Relaxed crystal structures

CuZnGaSe3 (Cm), relaxed in r2SCAN:
{"group": "Cm", "cell": {"a": 13.153, "b": 3.971, "c": 5.63, "beta": 115.33}, "sites": [["Cu", "2a", 0, 0, 0], ["Zn", "2a", 0.3358, 0, 0.3422], ["Ga", "2a", 0.6635, 0, 0.6838], ["Se", "2a", 0.1636, 0, 0.4212], ["Se", "2a", 0.4996, 0, 0.763], ["Se", "2a", 0.8347, 0, 0.0857]]}
